Relaxed structures from a DFT study of interstitial H in amorphous In-Ga-Zn oxide (In:Ga:Zn = 1:4:1)

They can include metastable forms and reference structures, such as a clean host or a free molecule. Learned potentials proposed many of the starting structures, and made any amorphous part.

A periodic cell (Ga48In12O102Zn12), relaxed in r2SCAN:
174
Lattice="12.9534 0 0 0 12.9534 0 0 0 12.9534" pbc="T T T"
O 4.791 5.396 0.025
Ga 8.17 7.075 0.026
O 12.245 5.255 0.14
O 11.566 9.013 0.096
Ga 6.427 4.502 0.337
Ga 0.169 9.942 0.324
O 1.52 8.722 0.436
O 8.782 8.897 0.697
O 9.852 6.391 0.803
O 2.63 3.398 0.907
Ga 3.013 5.291 1.06
In 7.211 1.669 1.391
Zn 7.209 9.827 1.357
O 1.287 0.081 1.46
O 7.34 5.799 1.489
Zn 10.49 8.132 1.522
Zn 5.587 7.13 1.642
Ga 9.664 12.339 1.59
O 6.019 3.307 1.749
O 10.3 3.598 1.747
In 2.968 11.81 1.708
O 9.194 1.178 1.771
Zn 2.829 8.507 1.931
In 12.48 4.537 2.028
O 3.727 6.746 2.048
O 0.563 10.65 2.024
O 12.725 2.487 2.093
O 11.373 12.926 2.113
In 1.854 1.986 2.343
O 1.454 5.356 2.347
O 3.842 10.117 2.344
O 8.253 11.39 2.309
Ga 10.928 1.886 2.428
O 3.654 0.698 2.551
In 9.233 5.279 2.656
O 6.32 8.713 2.833
Ga 0.006 12.32 2.855
O 6.57 0.666 3.208
O 11.201 8.752 3.152
Zn 6.137 4.359 3.403
O 11.303 5.584 3.4
O 1.673 8.109 3.44
O 8.87 7.237 3.619
Ga 4.922 1.355 3.694
In 0.119 9.371 3.712
Ga 1.875 6.35 3.818
O 8.026 4.052 3.933
Zn 4.904 9.75 3.92
Ga 7.641 12.195 3.859
O 1.092 0.457 3.985
O 4.725 3.138 4.124
Ga 7.132 7.56 4.072
O 1.645 3.081 4.152
O 5.917 6.184 4.204
O 11.141 1.933 4.283
O 12.347 11.3 4.33
Ga 9.992 8.438 4.492
Zn 0.11 2.013 4.815
O 3.231 5.568 4.832
Ga 3.148 3.725 4.901
O 6.56 11.06 4.886
O 9.036 12.72 4.964
Ga 11.858 5.978 5.077
Zn 2.571 12.768 5.075
O 4.089 8.383 5.209
O 9.207 9.956 5.161
O 3.581 11.03 5.226
O 4.372 0.76 5.424
O 0.721 6.213 5.354
Ga 4.596 6.632 5.481
Ga 10.041 1.265 5.559
Ga 8.008 3.878 5.748
O 11.08 7.562 5.722
O 7.217 8.195 5.827
O 0.985 9.588 5.754
Ga 2.829 9.485 6.011
Ga 0.107 11.247 6.02
Ga 7.549 9.976 6.247
Ga 9.954 11.425 6.173
O 11.373 4.739 6.315
In 5.198 11.893 6.372
O 9.131 2.551 6.488
O 8.451 5.511 6.468
O 6.54 3.09 6.638
O 3.397 3.163 6.617
O 1.354 12.433 6.622
O 12.77 2.037 6.748
O 10.828 0.093 6.782
Ga 4.974 2.091 6.772
O 11.54 10.603 6.818
O 5.372 6.072 7.064
Ga 1.29 6.101 7.163
O 6.212 0.535 7.415
O 6.032 10.231 7.382
In 7.192 6.88 7.478
In 11.739 8.716 7.454
O 8.725 10.869 7.504
Ga 12.242 3.621 7.562
O 0.996 4.367 7.726
In 10.112 5.771 7.715
O 2.954 6.548 7.712
Ga 0.684 0.723 7.78
O 2.915 9.428 7.858
In 7.763 1.904 8.045
O 0.082 7.194 8.065
Ga 2.427 3.233 8.232
O 4.099 12.16 8.162
O 10.153 7.772 8.351
O 4.32 1.93 8.587
Ga 4.458 5.588 8.642
Ga 10.866 0.319 8.684
O 8.96 0.4 8.815
O 11.191 4.447 8.871
O 12.673 12.542 8.892
O 1.53 1.805 8.965
O 7.184 8.368 9.038
Ga 3.308 10.78 8.977
Ga 5.249 0.368 9.101
O 8.416 6.129 9.112
Zn 3.267 7.94 9.084
Ga 6.239 9.926 9.18
O 11.461 1.992 9.294
O 5.963 4.473 9.319
Ga 8.812 11.48 9.302
O 3.396 4.263 9.376
O 12.456 9.494 9.483
O 8.49 3.294 9.618
Ga 8.922 7.986 9.737
Ga 0.134 7.782 9.837
O 6.504 1.662 9.912
Ga 4.883 3.104 9.951
Ga 10.316 3.27 10.048
O 4.689 6.889 9.987
O 6.995 11.506 9.961
Ga 7.58 4.857 10.111
O 4.603 9.919 10.138
Ga 0.111 11.144 10.078
O 2.023 11.478 10.065
O 10.53 12.001 10.145
O 9.099 9.81 10.242
O 1.838 8.104 10.389
Zn 0.224 1.966 10.487
O 4.739 12.707 10.821
O 12.422 6.475 10.933
Ga 7.716 1.855 11.275
O 1.143 3.527 11.281
Ga 2.976 12.503 11.325
O 9.495 7.396 11.446
O 9.566 1.744 11.494
O 10.16 4.447 11.48
Ga 10.552 0.173 11.625
O 4.431 2.756 11.642
O 7.097 5.634 11.708
Ga 5.332 6.761 11.741
Ga 6.318 12.096 11.654
O 2.054 1.006 11.849
Ga 0.572 5.17 11.805
O 12.099 1.088 11.87
O 0.065 11.251 11.954
Ga 2.696 2.786 12.097
Ga 10.831 6.084 12.073
Ga 2.28 7.727 12.098
In 9.92 9.794 12.091
Ga 4.53 9.908 12.104
O 4.029 8.188 12.358
O 7.157 0.499 12.507
O 2.122 5.941 12.45
O 3.294 11.234 12.647
O 7.643 3.141 12.656
Zn 0.435 0.11 12.754
O 6.09 10.649 12.758
O 9.909 11.822 12.798
Zn 9.678 3.275 12.931
O 6.448 7.823 12.868
